Relaxed point defects in Ca2Nd2FeNb3O14 (P2/c)

Each is one defect in a periodic cell, named by the atoms that it adds and removes. Nearby atoms may have rearranged, and its site needn't be the most stable one. Unless it was free, the lattice is the bulk crystal's, which may come from another functional.

One interstitial Cl atom (Ca8ClFe4Nb12Nd8O56, net moment 1 μB), relaxed in r2SCAN+U with the lattice free:
89
Lattice="-7.4687 -0.0081 0.0091 7.3754 -0.014 -10.5007 7.3598 -14.7842 -10.5313" pbc="T T T"
Nb 10.934 -14.762 -20.939
O 7.278 -12.778 -19.543
Nd 9.219 -13.005 -18.353
Ca 5.489 -12.867 -18.181
O 8.864 -10.74 -17.067
O 11.065 -12.95 -17.012
O 5.812 -10.72 -17.042
O 7.367 -12.965 -16.517
Fe 7.353 -11.092 -15.757
Nb 7.318 -14.779 -15.747
Nd 3.56 -11.074 -15.721
Ca 3.688 -7.425 -15.727
Nb 7.343 -7.423 -15.695
O 7.323 -9.242 -15.002
O 8.882 -11.455 -14.464
O 5.879 -14.381 -14.387
O 8.716 -14.36 -14.372
O 5.86 -11.45 -14.427
O 3.617 -9.208 -14.412
O 5.892 -7.023 -14.405
O 8.778 -6.998 -14.428
O 3.618 -12.847 -13.909
O 3.654 -5.578 -13.882
Nb 5.372 -12.8 -13.161
Nb 9.114 -12.792 -13.09
Ca 1.764 -9.157 -13.133
Nd 5.477 -9.172 -13.081
Nb 1.859 -5.485 -13.121
Nb 5.58 -5.448 -13.082
O 7.373 -5.6 -12.354
O 7.347 -12.857 -12.314
O 5.102 -14.329 -11.831
O 2.453 -14.063 -11.823
O 2.101 -11.387 -11.812
O 5.146 -11.438 -11.823
O 7.392 -9.159 -11.832
O 2.214 -6.987 -11.812
O 5.095 -7.001 -11.834
O 2.181 -4.151 -11.818
O 5.035 -4.179 -11.794
Cl 0.716 -1.298 -11.338
O 3.707 -9.208 -11.234
O 3.773 -1.788 -11.168
Ca 0.046 -7.36 -10.562
Fe 3.659 -11.08 -10.481
Nd 0.025 -10.968 -10.455
Nb 3.693 -7.393 -10.49
Fe 3.623 -3.704 -10.458
Ca 6.783 -14.307 -10.353
Nd -0.134 -3.755 -10.425
O 3.688 -12.926 -9.663
O 3.617 -5.577 -9.704
O 2.161 -10.714 -9.167
O 5.174 -10.634 -9.2
O 2.21 -7.818 -9.163
O 5.093 -7.814 -9.153
O -0.06 -5.612 -9.196
O 2.127 -3.321 -9.167
O 5.208 -3.263 -9.217
O 5.119 -0.408 -9.115
O 2.277 -0.396 -9.045
O -0.031 -9.267 -8.607
O -0.053 -1.905 -8.454
Nb -1.851 -9.329 -7.875
Ca -1.895 -5.745 -7.859
Nd 1.826 -5.654 -7.853
Nb 1.886 -9.308 -7.834
Nb 1.765 -1.973 -7.809
Nb -1.966 -1.937 -7.83
O 3.689 -9.266 -7.112
O 3.686 -1.917 -7.082
O 1.411 -7.829 -6.583
O 3.725 -5.635 -6.582
O -1.566 -3.352 -6.559
O 1.526 -3.402 -6.563
O -1.487 -7.844 -6.55
O -1.521 -0.413 -6.515
O 1.46 -0.406 -6.537
O -0.012 -5.615 -6.062
Nd -3.642 -3.789 -5.275
Fe -0.043 -3.781 -5.298
Ca -3.715 -0.047 -5.305
O -0.021 -1.853 -4.686
O 1.519 -4.179 -4.024
O -1.544 -4.149 -3.984
O -3.732 -1.869 -3.975
Ca 1.686 -2.033 -3.133
Nd -2.065 -1.65 -2.522
O -0.193 -2.907 -2.12
